Relaxed surfaces of Zr3Ti2Si3 (P63/mcm)

Miller indices refer to the conventional cell with roughly a = 7.7 Å, c = 5.3 Å. A slab's termination, or an adsorbate's site, needn't be the most stable one. Unless it was free, the lattice is the bulk crystal's, which may come from another functional.

A (10-10) slab (12 Si, 8 Ti and 12 Zr atoms), relaxed in PBEsol with the first 12 atoms held:
32
Lattice="5.2696 0 0 0 7.7365 0 0 0 26.7212" pbc="T T F"
Zr 3.952 2.899 10.842
Zr 1.317 4.837 10.842
Si 3.952 0.782 12.521
Zr 1.317 1.93 12.521
Zr 3.952 5.807 12.521
Si 1.317 6.955 12.521
Zr 3.952 2.899 14.2
Zr 1.317 4.837 14.2
Ti 0 0 14.755
Ti 2.635 0 14.755
Si 1.317 2.325 15.194
Si 3.952 5.412 15.194
Zr 1.317 1.043 7.548
Zr 3.952 6.694 7.548
Ti 0 3.868 8.207
Ti 2.635 3.868 8.207
Si 3.952 1.516 8.411
Si 1.317 6.22 8.411
Si 1.317 2.305 9.883
Si 3.952 5.432 9.883
Ti 0 0 10.253
Ti 2.635 0 10.253
Si 3.952 1.535 16.566
Si 1.317 6.202 16.566
Ti 0 3.868 16.957
Ti 2.635 3.868 16.957
Zr 1.317 0.974 17.565
Zr 3.952 6.763 17.565
Si 1.317 3.131 19.121
Si 3.952 4.605 19.121
Zr 3.952 1.927 19.175
Zr 1.317 5.809 19.175

A (0001) slab (24 Si, 16 Ti and 24 Zr atoms), relaxed in PBEsol:
64
Lattice="7.7365 0 0 0 13.4 0 0 0 25.5391" pbc="T T F"
Ti 0.065 8.974 7.688
Ti 3.933 11.125 7.688
Zr 6.742 1.704 8.838
Zr 2.874 4.996 8.838
Si 0.785 6.758 8.8
Si 5.449 9.354 8.771
Si 1.58 10.746 8.771
Si 4.653 13.342 8.8
Zr 1.949 0.019 8.912
Si 1.518 2.672 8.919
Si 5.386 4.028 8.919
Zr 5.818 6.681 8.912
Zr 2.918 8.404 8.939
Zr 6.786 11.696 8.939
Ti 3.86 2.192 9.997
Ti 7.728 4.508 9.997
Ti 0.014 8.956 10.156
Ti 3.882 11.144 10.156
Zr 5.799 0.026 11.443
Si 6.173 2.704 11.38
Si 2.305 3.996 11.38
Zr 1.931 6.674 11.443
Si 3.087 0.004 11.461
Zr 0.935 1.651 11.465
Zr 4.804 5.049 11.465
Si 6.956 6.696 11.461
Zr 4.86 8.39 11.482
Si 2.339 9.354 11.496
Si 6.208 10.746 11.496
Zr 0.992 11.71 11.482
Ti 3.864 2.238 12.761
Ti 7.732 4.462 12.761
Ti 0.004 8.938 12.778
Ti 3.872 11.162 12.778
Si 1.529 2.654 14.043
Si 5.397 4.046 14.043
Zr 6.745 1.69 14.057
Zr 2.876 5.01 14.057
Si 0.781 6.704 14.078
Zr 5.805 6.726 14.096
Zr 2.933 8.351 14.074
Zr 6.801 11.749 14.074
Zr 1.937 13.374 14.096
Si 4.649 13.396 14.078
Si 5.431 9.404 14.16
Si 1.563 10.696 14.16
Ti 3.854 2.256 15.383
Ti 7.723 4.444 15.383
Ti 0.009 8.892 15.542
Ti 3.877 11.208 15.542
Zr 0.951 1.704 16.6
Zr 4.819 4.996 16.6
Zr 1.919 6.719 16.627
Si 2.35 9.372 16.62
Si 6.219 10.728 16.62
Zr 5.787 13.381 16.627
Si 3.084 0.058 16.739
Si 6.952 6.642 16.739
Zr 4.862 8.404 16.701
Zr 0.994 11.696 16.701
Si 6.156 2.654 16.768
Si 2.288 4.046 16.768
Ti 3.804 2.274 17.851
Ti 7.672 4.426 17.851

A (11-22) slab (30 Si, 20 Ti and 30 Zr atoms), relaxed in PBEsol:
80
Lattice="9.3606 0 0 0 13.4 0 0 0 25.0081" pbc="T T F"
Si 6.478 0 7.67
Zr 1.497 1.683 7.761
Zr 1.497 11.717 7.761
Si 5.563 4.021 7.995
Si 5.563 9.379 7.995
Ti 7.554 2.31 8.149
Ti 7.554 11.09 8.149
Ti 2.954 4.455 8.205
Zr 0.664 6.7 8.241
Ti 2.954 8.945 8.205
Zr 5.31 6.7 8.267
Si 0.325 3.997 8.364
Si 0.325 9.403 8.364
Si 8.916 0 8.648
Zr 4.532 1.656 8.699
Zr 4.532 11.744 8.699
Si 3.032 6.7 9.649
Zr 7.587 5.044 9.718
Zr 7.587 8.356 9.718
Si 2.449 2.663 10.115
Si 2.449 10.737 10.115
Zr 2.109 0 10.293
Ti 9.128 2.193 10.29
Ti 9.128 11.207 10.29
Zr 6.787 0 10.391
Ti 4.418 4.493 10.374
Ti 4.418 8.907 10.374
Si 6.462 2.695 10.544
Si 6.462 10.705 10.544
Zr 1.311 5.021 10.867
Zr 1.311 8.379 10.867
Si 5.87 6.7 10.995
Si 9.246 0 11.858
Zr 4.383 1.678 11.961
Zr 4.383 11.722 11.961
Si 8.582 4.021 12.235
Si 8.582 9.379 12.235
Ti 1.253 2.24 12.504
Ti 5.933 4.47 12.504
Zr 3.58 6.7 12.498
Zr 8.286 6.7 12.51
Ti 5.933 8.93 12.504
Ti 1.253 11.16 12.504
Si 3.284 4.021 12.774
Si 3.284 9.379 12.774
Zr 7.483 1.678 13.047
Zr 7.483 11.722 13.047
Si 2.62 0 13.15
Si 5.996 6.7 14.013
Zr 1.194 5.021 14.142
Zr 1.194 8.379 14.142
Si 5.404 2.695 14.464
Si 5.404 10.705 14.464
Zr 5.079 0 14.617
Ti 7.448 4.493 14.634
Ti 7.448 8.907 14.634
Zr 0.396 0 14.715
Ti 2.738 2.193 14.718
Ti 2.738 11.207 14.718
Si 0.056 2.663 14.893
Si 0.056 10.737 14.893
Zr 4.279 5.044 15.29
Zr 4.279 8.356 15.29
Si 8.834 6.7 15.359
Zr 7.334 1.656 16.309
Zr 7.334 11.744 16.309
Si 2.95 0 16.36
Si 2.181 3.997 16.645
Si 2.181 9.403 16.645
Zr 6.556 6.7 16.741
Ti 8.912 4.455 16.803
Zr 1.841 6.7 16.767
Ti 8.912 8.945 16.803
Ti 4.312 2.31 16.859
Ti 4.312 11.09 16.859
Si 6.303 4.021 17.013
Si 6.303 9.379 17.013
Zr 1.008 1.683 17.247
Zr 1.008 11.717 17.247
Si 5.388 0 17.338

A (10-11) slab (18 Si, 12 Ti and 18 Zr atoms), relaxed in PBEsol:
48
Lattice="7.7365 0 0 3.8682 8.524 0 0 0 27.4212" pbc="T T F"
Zr 0.924 1.178 7.656
Si 6.195 0.363 8.245
Ti 3.87 6.67 8.265
Zr 1.858 4.065 8.612
Si 4.502 4.132 8.616
Ti 3.846 1.512 8.826
Si 6.154 7.897 8.982
Zr 6.757 2.8 9.527
Zr 8.713 7.005 9.581
Si 1.531 1.96 10.194
Ti 3.866 8.253 10.31
Si 3.1 5.66 10.571
Zr 5.831 5.709 10.552
Si 5.428 0.906 10.966
Ti 3.844 3.096 10.976
Zr 2.922 0.123 11.646
Zr 8.707 4.389 11.639
Si 6.196 3.605 12.239
Ti 7.726 1.372 12.34
Si 4.662 7.318 12.682
Zr 9.674 7.34 12.665
Ti 3.873 4.758 13.012
Si 2.312 2.532 13.106
Zr 4.833 1.759 13.69
Zr 6.772 6.006 13.731
Si 9.293 5.232 14.315
Ti 7.731 3.007 14.409
Si 6.942 0.446 14.739
Zr 1.931 0.424 14.756
Ti 3.879 6.392 15.081
Si 5.409 4.159 15.182
Zr 2.898 3.376 15.782
Zr 8.683 7.641 15.775
Ti 7.761 4.668 16.446
Si 6.177 6.858 16.455
Si 8.505 2.104 16.85
Zr 5.774 2.056 16.869
Ti 3.87 8.035 17.111
Si 10.073 5.805 17.227
Zr 2.892 0.759 17.84
Zr 4.848 4.964 17.894
Si 9.319 8.391 18.439
Ti 7.759 6.252 18.595
Si 7.102 3.633 18.805
Zr 2.01 3.699 18.81
Ti 7.735 1.095 19.156
Si 5.409 7.402 19.176
Zr 10.68 6.586 19.765

A (10-12) slab (30 Si, 20 Ti and 30 Zr atoms), relaxed in PBEsol:
80
Lattice="7.7365 0 0 0 14.3989 0 0 0 26.7645" pbc="T T F"
Si 6.218 4.05 7.71
Si 5.387 11.25 7.71
Zr 0.946 3.089 7.99
Zr 2.922 10.288 7.99
Ti 0.115 5.999 8.121
Ti 3.753 13.199 8.121
Si 3.058 1.393 8.441
Si 0.81 8.592 8.441
Zr 5.769 1.53 8.559
Zr 5.835 8.729 8.559
Ti 3.84 3.914 8.852
Ti 0.029 11.114 8.852
Zr 2.908 7.057 9.14
Zr 0.96 14.256 9.14
Si 5.44 6.085 9.288
Si 6.164 13.284 9.288
Si 1.562 4.888 9.983
Si 2.306 12.087 9.983
Zr 6.803 3.965 10.397
Zr 4.802 11.165 10.397
Ti 7.707 7.031 10.506
Ti 3.898 14.231 10.506
Zr 1.945 2.398 10.919
Si 4.66 2.413 10.941
Zr 1.924 9.598 10.919
Si 6.945 9.612 10.941
Ti 3.907 4.978 11.31
Ti 7.698 12.178 11.31
Zr 6.764 0.825 11.517
Zr 4.841 8.025 11.517
Si 2.329 7.109 11.885
Si 1.539 14.309 11.885
Si 6.195 5.879 12.439
Si 5.41 13.078 12.439
Zr 0.974 4.937 12.797
Zr 2.894 12.136 12.797
Ti 3.86 0.811 12.97
Ti 0.009 8.01 12.97
Si 3.102 3.375 13.382
Zr 5.806 3.375 13.382
Si 0.767 10.574 13.382
Zr 5.799 10.574 13.382
Ti 3.86 5.939 13.795
Ti 0.009 13.139 13.795
Zr 0.974 1.813 13.968
Zr 2.894 9.012 13.968
Si 6.195 0.871 14.326
Si 5.41 8.071 14.326
Si 1.539 6.84 14.879
Si 2.329 14.039 14.879
Zr 6.764 5.925 15.247
Zr 4.841 13.124 15.247
Ti 3.907 1.772 15.455
Ti 7.698 8.971 15.455
Si 4.66 4.337 15.824
Zr 1.945 4.351 15.846
Si 6.945 11.537 15.824
Zr 1.924 11.551 15.846
Ti 3.898 6.918 16.258
Ti 7.707 14.118 16.258
Zr 6.803 2.784 16.368
Zr 4.802 9.984 16.368
Si 1.562 1.862 16.782
Si 2.306 9.061 16.782
Si 5.44 0.665 17.476
Si 6.164 7.865 17.476
Zr 0.96 6.892 17.624
Zr 2.908 14.092 17.624
Ti 3.84 2.836 17.912
Ti 0.029 10.035 17.912
Zr 5.769 5.22 18.206
Zr 5.835 12.419 18.206
Si 3.058 5.357 18.323
Si 0.81 12.557 18.323
Ti 0.115 0.751 18.643
Ti 3.753 7.95 18.643
Zr 0.946 3.661 18.774
Zr 2.922 10.86 18.774
Si 6.218 2.699 19.055
Si 5.387 9.899 19.055
